Relaxed crystal structures

CoAu2Te5 (P-6m2), relaxed in r2SCAN+rVV10:
{"group": "P-6m2", "cell": {"a": 4.239, "c": 13.531}, "sites": [["Co", "1a", 0, 0, 0], ["Au", "2h", "1/3", "2/3", 0.2841], ["Te", "1e", "2/3", "1/3", 0], ["Te", "2g", 0, 0, 0.1813], ["Te", "2i", "2/3", "1/3", 0.3958]]}

CoAu2Te5 (P-3m1), relaxed in r2SCAN+rVV10:
{"group": "P-3m1", "cell": {"a": 3.91, "c": 14.834}, "sites": [["Co", "1a", 0, 0, 0], ["Te", "2d", "1/3", "2/3", 0.0835], ["Te", "2d", "2/3", "1/3", 0.2765], ["Au", "2d", "1/3", "2/3", 0.3812], ["Te", "1b", 0, 0, 0.5]]}

CoAu2Te5 (P2/m), relaxed in r2SCAN+rVV10:
{"group": "P2/m", "cell": {"a": 20.997, "b": 3.95, "c": 5.213, "beta": 93.01}, "sites": [["Au", "1a", 0, 0, 0], ["Au", "1e", 0.5, 0.5, 0], ["Au", "2m", 0.349, 0, 0.0937], ["Co", "2n", 0.1749, 0.5, 0.0488], ["Te", "2n", 0.0659, 0.5, 0.2477], ["Te", "2m", 0.2148, 0, 0.3353], ["Te", "2m", 0.1343, 0, 0.7623], ["Te", "2n", 0.2838, 0.5, 0.8471], ["Te", "2n", 0.414, 0.5, 0.3371]]}

CoAu2Te5 (P21/m), relaxed in r2SCAN+rVV10:
{"group": "P2_1/m", "cell": {"a": 19.1, "b": 3.982, "c": 5.216, "beta": 85.71}, "sites": [["Au", "2e", 0.0282, 0.25, 0.1283], ["Te", "2e", 0.0934, 0.75, 0.3546], ["Co", "2e", 0.2128, 0.75, 0.0872], ["Te", "2e", 0.2597, 0.25, 0.3454], ["Te", "2e", 0.169, 0.25, 0.8247], ["Te", "2e", 0.3311, 0.75, 0.8207], ["Au", "2e", 0.4038, 0.25, 0.0404], ["Te", "2e", 0.4657, 0.75, 0.3024]]}

CoAu2Te5 (P-1), relaxed in r2SCAN+rVV10:
{"group": "P-1", "cell": {"a": 7.886, "b": 10.568, "c": 6.635, "alpha": 54.88, "beta": 72.36, "gamma": 77.73}, "sites": [["Au", "1a", 0, 0, 0], ["Au", "1d", 0.5, 0, 0], ["Au", "2i", 0.1653, 0.3426, -0.0354], ["Co", "2i", 0.6663, 0.3378, -0.0165], ["Te", "2i", 0.8938, 0.1469, 0.2369], ["Te", "2i", 0.412, 0.1527, 0.2371], ["Te", "2i", 0.7541, 0.2046, 0.7445], ["Te", "2i", 0.5681, 0.4591, 0.2486], ["Te", "2i", 0.9126, 0.5273, 0.6965]]}

CoAuTe4 (P2/m), relaxed in r2SCAN+rVV10:
{"group": "P2/m", "cell": {"a": 7.316, "b": 3.945, "c": 5.26, "beta": 88.76}, "sites": [["Au", "1a", 0, 0, 0], ["Co", "1e", 0.5, 0.5, 0], ["Te", "2n", 0.1878, 0.5, 0.2286], ["Te", "2m", 0.6154, 0, 0.2739]]}

CoAu2Te5 (P21/m), relaxed in r2SCAN+rVV10:
{"group": "P2_1/m", "cell": {"a": 22.535, "b": 3.959, "c": 8.966, "beta": 93.12}, "sites": [["Te", "2e", 0.0754, 0.75, 0.9703], ["Au", "2e", 0.0487, 0.25, 0.1611], ["Te", "2e", 0.0367, 0.75, 0.3679], ["Te", "2e", 0.1678, 0.25, 0.3532], ["Co", "2e", 0.1396, 0.75, 0.5216], ["Te", "2e", 0.1068, 0.25, 0.6785], ["Te", "2e", 0.2405, 0.75, 0.6616], ["Au", "2e", 0.235, 0.25, 0.8637], ["Te", "2e", 0.2316, 0.75, 0.0664], ["Te", "2e", 0.3703, 0.25, 0.0629], ["Co", "2e", 0.3309, 0.75, 0.2171], ["Te", "2e", 0.2981, 0.25, 0.3755], ["Te", "2e", 0.4314, 0.75, 0.3649], ["Au", "2e", 0.4168, 0.25, 0.5664], ["Te", "2e", 0.4028, 0.75, 0.7634], ["Au", "2e", 0.5133, 0.75, 0.8805]]}

CoAu2Te5 (P-1), relaxed in r2SCAN+rVV10:
{"group": "P-1", "cell": {"a": 3.973, "b": 5.202, "c": 20.266, "alpha": 93.79, "beta": 95.27, "gamma": 90.56}, "sites": [["Co", "2i", 0.0882, 0.0552, 0.6817], ["Au", "1a", 0, 0, 0], ["Au", "1f", 0.5, 0, 0.5], ["Au", "2i", 0.3288, 0.8921, 0.138], ["Te", "2i", 0.0356, 0.2499, 0.5686], ["Te", "2i", 0.1372, 0.8561, 0.7943], ["Te", "2i", 0.2094, 0.3613, 0.9288], ["Te", "2i", 0.3897, 0.6564, 0.276], ["Te", "2i", 0.4339, 0.2328, 0.3605]]}

CoAu2Te5 (P-1), relaxed in r2SCAN+rVV10:
{"group": "P-1", "cell": {"a": 3.942, "b": 8.823, "c": 12.393, "alpha": 87.4, "beta": 77.45, "gamma": 89.5}, "sites": [["Au", "1a", 0, 0, 0], ["Au", "1b", 0, 0, 0.5], ["Au", "2i", 0.7622, 0.6434, 0.3573], ["Co", "2i", 0.3803, 0.3254, 0.1764], ["Te", "2i", 0.5011, 0.2034, 0.9941], ["Te", "2i", 0.9154, 0.4968, 0.1201], ["Te", "2i", 0.8257, 0.1716, 0.2622], ["Te", "2i", 0.264, 0.4304, 0.369], ["Te", "2i", 0.2748, 0.8484, 0.3272]]}

CoAu2Te5 (P-1), relaxed in r2SCAN+rVV10:
{"group": "P-1", "cell": {"a": 3.973, "b": 5.202, "c": 40.736, "alpha": 93.97, "beta": 95.1, "gamma": 90.54}, "sites": [["Au", "1a", 0, 0, 0], ["Au", "1b", 0, 0, 0.5], ["Te", "2i", 0.5336, 0.2455, 0.0337], ["Au", "2i", 0.343, 0.8918, 0.0708], ["Te", "2i", 0.1256, 0.5267, 0.1052], ["Au", "2i", 0.6629, 0.7793, 0.1387], ["Te", "2i", 0.1947, 0.03, 0.1725], ["Te", "2i", 0.7216, 0.5428, 0.2074], ["Co", "2i", 0.2424, 0.8317, 0.2284], ["Te", "2i", 0.7633, 0.1196, 0.2494], ["Te", "2i", 0.2942, 0.6377, 0.2847], ["Au", "2i", 0.8287, 0.8859, 0.319], ["Te", "2i", 0.3631, 0.1352, 0.3531], ["Te", "2i", 0.8932, 0.6539, 0.3885], ["Co", "2i", 0.4142, 0.9427, 0.4094], ["Te", "2i", 0.9353, 0.2316, 0.4305], ["Te", "2i", 0.4655, 0.7509, 0.4658]]}

CoAu2Te5 (P-1), relaxed in r2SCAN+rVV10:
{"group": "P-1", "cell": {"a": 39.25, "b": 3.987, "c": 5.234, "alpha": 90.8, "beta": 88.12, "gamma": 89.73}, "sites": [["Co", "1a", 0, 0, 0], ["Co", "1e", 0.5, 0.5, 0], ["Te", "2i", 0.0223, 0.4978, 0.7156], ["Te", "2i", 0.059, -0.0047, 0.2075], ["Co", "2i", 0.0799, 0.496, 0.4831], ["Te", "2i", 0.1027, -0.0038, 0.7526], ["Te", "2i", 0.1383, 0.4895, 0.2402], ["Au", "2i", 0.1725, -0.0083, 0.4689], ["Te", "2i", 0.2065, 0.4992, 0.698], ["Au", "2i", 0.2415, 0.2413, 0.3062], ["Te", "2i", 0.2765, -0.0081, 0.9151], ["Au", "2i", 0.3121, 0.5003, 0.1296], ["Te", "2i", 0.3462, 0.0042, 0.3603], ["Te", "2i", 0.3776, 0.4974, 0.7628], ["Au", "2i", 0.4082, 0.0029, 0.0263], ["Te", "2i", 0.4436, 0.5074, 0.2555], ["Te", "2i", 0.4772, -0.0034, 0.7381]]}

CoAu2Te5 (P2/m), relaxed in r2SCAN+rVV10:
{"group": "P2/m", "cell": {"a": 5.168, "b": 3.938, "c": 9.833, "beta": 101.69}, "sites": [["Co", "1a", 0, 0, 0], ["Au", "2n", 0.1371, 0.5, 0.3769], ["Te", "1g", 0.5, 0, 0.5], ["Te", "2m", 0.1554, 0, 0.7684], ["Te", "2n", 0.3094, 0.5, 0.0922]]}

CoAu2Te5 (C2/c), relaxed in r2SCAN+rVV10:
{"group": "C2/c", "cell": {"a": 40.361, "b": 3.975, "c": 10.406, "beta": 94.1}, "sites": [["Au", "4a", 0, 0, 0], ["Au", "4c", 0.25, 0.25, 0], ["Au", "8f", 0.1812, -0.0169, 0.0549], ["Co", "8f", 0.091, 0.4982, 0.0278], ["Te", "8f", 0.0344, 0.4999, 0.1245], ["Te", "8f", 0.0698, -0.0023, 0.8836], ["Te", "8f", 0.1121, -0.0002, 0.1726], ["Te", "8f", 0.1472, 0.4878, 0.9292], ["Te", "8f", 0.2147, 0.4834, 0.1816]]}

CoAu2Te5 (C2/m), relaxed in r2SCAN+rVV10:
{"group": "C2/m", "cell": {"a": 13.038, "b": 3.951, "c": 32.939, "beta": 98.13}, "sites": [["Co", "4i", 0.0981, 0, 0.2283], ["Co", "4i", 0.3223, 0, 0.8642], ["Au", "4i", 0.0333, 0, 0.9484], ["Au", "4i", 0.1627, 0, 0.5028], ["Au", "4i", 0.1918, 0, 0.6881], ["Au", "4i", 0.4861, 0, 0.4211], ["Te", "4i", 0.0579, 0, 0.1506], ["Te", "4i", 0.1258, 0, 0.4234], ["Te", "4i", 0.1662, 0, 0.304], ["Te", "4i", 0.1537, 0, 0.5811], ["Te", "4i", 0.2819, 0, 0.7865], ["Te", "4i", 0.3007, 0, 0.1296], ["Te", "4i", 0.3258, 0, 0.0439], ["Te", "4i", 0.3916, 0, 0.9397], ["Te", "4i", 0.4498, 0, 0.3199], ["Te", "4i", 0.4755, 0, 0.2344]]}
